Relaxed crystal structures

EuRh6Sb4 (P-6m2), relaxed in r2SCAN:
{"group": "P-6m2", "cell": {"a": 7.593, "c": 4.031}, "sites": [["Eu", "1a", 0, 0, 0], ["Rh", "3j", 0.5354, 0.4646, 0], ["Rh", "3k", 0.2029, 0.7971, 0.5], ["Sb", "1c", "1/3", "2/3", 0], ["Sb", "3k", 0.8096, 0.1904, 0.5]]}

MgRh6As4 (P-6m2), relaxed in PBE:
{"group": "P-6m2", "cell": {"a": 7.344, "c": 3.651}, "sites": [["Mg", "1a", 0, 0, 0], ["Rh", "3j", 0.5345, 0.4655, 0], ["Rh", "3k", 0.1933, 0.8067, 0.5], ["As", "1c", "1/3", "2/3", 0], ["As", "3k", 0.8123, 0.1877, 0.5]]}

Rh6TlSb4 (P-6m2), relaxed in r2SCAN:
{"group": "P-6m2", "cell": {"a": 7.729, "c": 3.883}, "sites": [["Tl", "1a", 0, 0, 0], ["Rh", "3j", 0.5341, 0.4659, 0], ["Rh", "3k", 0.2, 0.8, 0.5], ["Sb", "1c", "1/3", "2/3", 0], ["Sb", "3k", 0.8096, 0.1904, 0.5]]}

Rh6PbP4 (P-6m2), relaxed in PBE:
{"group": "P-6m2", "cell": {"a": 7.126, "c": 3.652}, "sites": [["Pb", "1a", 0, 0, 0], ["Rh", "3j", 0.5337, 0.4663, 0], ["Rh", "3k", 0.1962, 0.8038, 0.5], ["P", "1c", "1/3", "2/3", 0], ["P", "3k", 0.8053, 0.1947, 0.5]]}

Rh6PbGe4 (P-6m2), relaxed in r2SCAN:
{"group": "P-6m2", "cell": {"a": 7.287, "c": 3.722}, "sites": [["Pb", "1a", 0, 0, 0], ["Rh", "3j", 0.5343, 0.4657, 0], ["Rh", "3k", 0.1959, 0.8041, 0.5], ["Ge", "1c", "1/3", "2/3", 0], ["Ge", "3k", 0.8003, 0.1997, 0.5]]}

Rh6Ge4Bi (P-6m2), relaxed in PBE:
{"group": "P-6m2", "cell": {"a": 7.363, "c": 3.734}, "sites": [["Bi", "1a", 0, 0, 0], ["Rh", "3j", 0.5349, 0.4651, 0], ["Rh", "3k", 0.1951, 0.8049, 0.5], ["Ge", "1c", "1/3", "2/3", 0], ["Ge", "3k", 0.8006, 0.1994, 0.5]]}

Rh6PbGe3Sb (P-6m2), relaxed in r2SCAN:
{"group": "P-6m2", "cell": {"a": 7.457, "c": 3.707}, "sites": [["Pb", "1a", 0, 0, 0], ["Rh", "3j", 0.5383, 0.4617, 0], ["Rh", "3k", 0.186, 0.814, 0.5], ["Sb", "1c", "1/3", "2/3", 0], ["Ge", "3k", 0.8002, 0.1998, 0.5]]}

Rh6PbSi4 (P-6m2), relaxed in PBE:
{"group": "P-6m2", "cell": {"a": 7.165, "c": 3.672}, "sites": [["Pb", "1a", 0, 0, 0], ["Rh", "3j", 0.5347, 0.4653, 0], ["Rh", "3k", 0.195, 0.805, 0.5], ["Si", "1c", "1/3", "2/3", 0], ["Si", "3k", 0.7974, 0.2026, 0.5]]}

MgRh6Ge4 (P-6m2), relaxed in r2SCAN:
{"group": "P-6m2", "cell": {"a": 7.201, "c": 3.687}, "sites": [["Mg", "1a", 0, 0, 0], ["Rh", "3j", 0.5339, 0.4661, 0], ["Rh", "3k", 0.1936, 0.8064, 0.5], ["Ge", "1c", "1/3", "2/3", 0], ["Ge", "3k", 0.8046, 0.1954, 0.5]]}

Rh6AgGe4 (P-6m2), relaxed in r2SCAN:
{"group": "P-6m2", "cell": {"a": 7.22, "c": 3.661}, "sites": [["Ag", "1a", 0, 0, 0], ["Rh", "3j", 0.5344, 0.4656, 0], ["Rh", "3k", 0.1942, 0.8058, 0.5], ["Ge", "1c", "1/3", "2/3", 0], ["Ge", "3k", 0.806, 0.194, 0.5]]}

Rh6AgGe3As (P-6m2), relaxed in r2SCAN:
{"group": "P-6m2", "cell": {"a": 7.204, "c": 3.679}, "sites": [["Ag", "1a", 0, 0, 0], ["Rh", "3j", 0.5334, 0.4666, 0], ["Rh", "3k", 0.1945, 0.8055, 0.5], ["As", "1c", "1/3", "2/3", 0], ["Ge", "3k", 0.8059, 0.1941, 0.5]]}

Rh6AuGe3As (P-6m2), relaxed in r2SCAN:
{"group": "P-6m2", "cell": {"a": 7.242, "c": 3.631}, "sites": [["Au", "1a", 0, 0, 0], ["Rh", "3j", 0.5336, 0.4664, 0], ["Rh", "3k", 0.1919, 0.8081, 0.5], ["As", "1c", "1/3", "2/3", 0], ["Ge", "3k", 0.8062, 0.1938, 0.5]]}

Rh6AgGe3Sb (P-6m2), relaxed in r2SCAN:
{"group": "P-6m2", "cell": {"a": 7.389, "c": 3.645}, "sites": [["Ag", "1a", 0, 0, 0], ["Rh", "3j", 0.5379, 0.4621, 0], ["Rh", "3k", 0.1828, 0.8172, 0.5], ["Sb", "1c", "1/3", "2/3", 0], ["Ge", "3k", 0.8043, 0.1957, 0.5]]}

Rh6AgGe3Sb (P-6m2), relaxed in PBE:
{"group": "P-6m2", "cell": {"a": 7.452, "c": 3.671}, "sites": [["Ag", "1a", 0, 0, 0], ["Rh", "3j", 0.5378, 0.4622, 0], ["Rh", "3k", 0.1831, 0.8169, 0.5], ["Sb", "1c", "1/3", "2/3", 0], ["Ge", "3k", 0.8044, 0.1956, 0.5]]}
